Relaxed point defects in Ba4Nb14O23 (Cmmm)

Each is one defect in a periodic cell, named by the atoms that it adds and removes. Nearby atoms may have rearranged, and its site needn't be the most stable one. Unless it was free, the lattice is the bulk crystal's, which may come from another functional.

One interstitial O atom (Ba12Nb42O70), relaxed in r2SCAN with the lattice free:
124
Lattice="6.183 -10.3912 0.0012 -0.1256 -20.8577 0.0034 0.001 0.002 -12.4719" pbc="T T T"
O 3.984 -27.13 -12.465
Nb 6.07 -26.993 -12.456
O 2.006 -20.834 -12.465
Ba 3.981 -18.731 -12.456
O 6.132 -16.772 -12.46
Ba 4.025 -22.9 -12.439
Nb 6.141 -14.674 -12.383
O -0.062 -10.414 -12.447
Nb 6.052 -29.178 -10.395
Nb 4.064 -27.061 -10.396
O 4.022 -24.956 -10.393
O 1.98 -22.932 -10.408
Nb 1.903 -20.851 -10.385
O 4.108 -20.84 -10.385
O 1.989 -18.772 -10.383
O 6.099 -18.832 -10.363
Nb 1.861 -16.66 -10.395
O 4.048 -16.677 -10.38
Nb 6.132 -16.616 -10.384
Nb -0.081 -14.644 -10.395
O 1.993 -14.572 -10.393
Nb 4.176 -14.596 -10.396
O 4.055 -12.48 -10.403
Nb 6.169 -12.474 -10.408
O -0.05 -12.413 -10.391
Nb -0.055 -10.423 -10.438
O 1.948 -10.406 -10.388
Nb 4.145 -10.396 -10.388
O 4.062 -8.318 -10.393
O 2.023 -6.288 -10.38
Nb 1.983 -4.18 -10.413
O 6.05 -29.161 -8.315
O 3.988 -27.151 -8.315
Nb 6.066 -27.001 -8.316
O 6.083 -24.906 -8.314
Ba 3.984 -22.969 -8.326
O 1.997 -20.855 -8.315
Ba 3.997 -18.704 -8.325
O 1.959 -16.763 -8.316
O 6.144 -16.732 -8.315
O 4.096 -14.481 -8.318
Ba 2.046 -12.552 -8.328
O -0.058 -10.437 -8.292
O 4.051 -10.4 -8.317
Nb 6.178 -10.397 -8.32
Ba 2.072 -8.28 -8.327
Nb -0.007 -4.246 -8.319
O 2.058 -4.095 -8.323
O -0.007 -2.095 -8.321
O 4.05 -16.675 -6.252
Nb -0.055 -10.425 -6.302
O 2.025 -6.287 -6.26
Nb 6.052 -29.18 -6.236
Nb 4.066 -27.06 -6.235
O 4.024 -24.956 -6.239
O 1.981 -22.93 -6.229
Nb 1.904 -20.849 -6.244
O 4.109 -20.837 -6.235
O 1.989 -18.77 -6.25
O 6.101 -18.832 -6.231
Nb 1.862 -16.66 -6.238
Nb 6.135 -16.614 -6.243
Nb -0.081 -14.644 -6.234
O 1.994 -14.571 -6.237
Nb 4.175 -14.593 -6.24
O 4.055 -12.479 -6.235
Nb 6.17 -12.479 -6.232
O -0.049 -12.412 -6.211
O 1.947 -10.405 -6.233
Nb 4.145 -10.394 -6.244
O 4.062 -8.317 -6.245
Nb 1.985 -4.177 -6.23
Nb 6.149 -14.661 -4.275
O 6.04 -29.15 -4.157
O 3.984 -27.131 -4.166
Nb 6.07 -26.995 -4.173
Ba 4.024 -22.901 -4.211
O 2.007 -20.835 -4.165
Ba 3.986 -18.726 -4.191
O 1.961 -16.775 -4.161
O 6.135 -16.756 -4.164
O -0.079 -14.506 -4.152
Ba 2.066 -12.53 -4.174
O 4.055 -10.389 -4.16
Ba 2.069 -8.282 -4.171
Nb -0.123 -20.85 -4.146
O 4.072 -14.509 -4.144
O -0.062 -10.418 -4.125
O 2.076 -4.143 -4.134
O 0.008 -2.105 -4.144
Nb 6.047 -29.189 -2.079
Nb 4.011 -27.041 -2.08
O 4.129 -24.878 -2.079
O 2.019 -22.953 -2.08
Nb 1.917 -20.858 -2.078
O 4.132 -20.882 -2.066
O 1.984 -18.779 -2.08
O 6.045 -18.79 -2.071
O 3.997 -16.764 -2.079
Nb 1.844 -16.706 -2.081
Nb 6.032 -16.66 -2.07
Nb 4.17 -14.678 -2.076
Nb -0.005 -14.633 -2.078
O 2.058 -14.604 -2.079
O 4.107 -12.509 -2.081
O 0.035 -12.405 -2.067
Nb -0.056 -10.426 -2.131
O 1.939 -10.374 -2.068
Nb 4.147 -10.395 -2.081
O 4.066 -8.304 -2.083
O 1.945 -6.295 -2.081
Nb 2.304 -4.232 -2.086
O 0.202 -4.062 -2.097
Nb 0.02 -1.871 -2.083
O 6.038 -29.152 -0.001
Nb -0.124 -20.852 -0.015
O 1.959 -16.776 0
O -0.08 -14.506 -0.005
O 4.062 -14.51 -0.015
Ba 2.066 -12.528 -0.005
O 4.055 -10.389 -0.002
Ba 2.072 -8.285 -0.009
O 2.069 -4.145 -0.036
O 0.006 -2.111 -0.025
